Relaxed structures: Im-3m Na(110) on P-6m2 WC(10-10)

4 cells of Na(110) on 6 of WC(10-10), with [1-10] along [1-210]; the film is strained by +1.6% and −1.8% in the plane and −0.1% along its normal. The learned potential PET-MAD placed the film on the substrate, for up to three pairs of terminations. DFT then relaxed up to 6 Å on each side of the interface, with the rest of the substrate held and the rest of the film rigid, and the same atoms of each slab alone.

The interface (C30Na16W30), relaxed in r2SCAN+rVV10:
76
Lattice="0 5.8098 0 -8.4986 0 0 0 0 35.84" pbc="T T F"
W -5.668 0 7.011
W -2.835 0 7.011
W -0.002 0 7.011
W -5.668 2.905 7.011
W -2.835 2.905 7.011
W -0.002 2.905 7.011
C -7.086 1.452 7.737
C -4.253 1.452 7.737
C -1.42 1.452 7.737
C -7.086 4.357 7.737
C -4.253 4.357 7.737
C -1.42 4.357 7.737
W -5.667 1.453 9.442
W -2.834 1.453 9.442
W -0.002 1.453 9.442
W -5.667 4.357 9.442
W -2.834 4.357 9.442
W -0.002 4.357 9.442
C -7.087 0 10.298
C -4.254 0 10.298
C -1.421 0 10.298
C -7.087 2.905 10.298
C -4.254 2.905 10.298
C -1.421 2.905 10.298
W -5.666 0 11.972
W -2.833 0 11.972
W 0 0 11.972
W -5.666 2.905 11.972
W -2.833 2.905 11.972
W 0 2.905 11.972
C -7.082 1.453 12.811
C -4.249 1.453 12.811
C -1.416 1.453 12.811
C -7.082 4.357 12.811
C -4.249 4.357 12.811
C -1.416 4.357 12.811
W -5.666 1.454 14.489
W -2.833 1.452 14.49
W 0 1.452 14.49
W -5.666 4.356 14.489
W -2.833 4.358 14.49
W 0 4.358 14.49
C -7.083 0 15.327
C -4.248 0 15.324
C -1.416 0 15.334
C -7.081 2.905 15.332
C -4.25 2.905 15.332
C -1.417 2.905 15.324
W -8.494 0 17.031
W -5.662 0 16.994
W -2.836 0 17.024
W -5.667 2.905 17.038
W -2.828 2.905 17.012
W -0.004 2.905 17.005
C -4.253 1.449 17.724
C -7.08 1.45 17.737
C -1.415 1.456 17.715
C -7.08 4.36 17.736
C -4.253 4.361 17.724
C -1.415 4.354 17.716
Na -5.885 0.009 19.858
Na -1.523 0.006 19.883
Na -7.809 2.913 19.869
Na -3.768 2.91 19.877
Na -3.695 0.033 22.933
Na -1.552 2.938 22.92
Na -7.928 0.034 22.966
Na -5.809 2.939 22.977
Na -5.808 0.047 25.983
Na -1.559 0.047 25.983
Na -7.933 2.952 25.983
Na -3.684 2.952 25.983
Na -7.933 0.051 28.933
Na -3.683 0.051 28.933
Na -5.808 2.956 28.933
Na -1.559 2.956 28.933

The strained slab of Im-3m Na(110) alone (Na16), relaxed in r2SCAN+rVV10:
16
Lattice="0 5.8098 0 -8.4986 0 0 0 0 22.4" pbc="T T F"
Na -5.801 0.064 6.822
Na -1.559 0.061 6.815
Na -7.926 2.968 6.805
Na -3.689 2.963 6.8
Na -7.942 0.067 9.713
Na -3.686 0.087 9.711
Na -5.806 2.977 9.714
Na -1.564 2.989 9.704
Na -5.81 0.054 12.65
Na -1.56 0.054 12.65
Na -7.934 2.959 12.65
Na -3.685 2.959 12.65
Na -7.934 0.058 15.6
Na -3.685 0.058 15.6
Na -5.809 2.963 15.6
Na -1.56 2.963 15.6
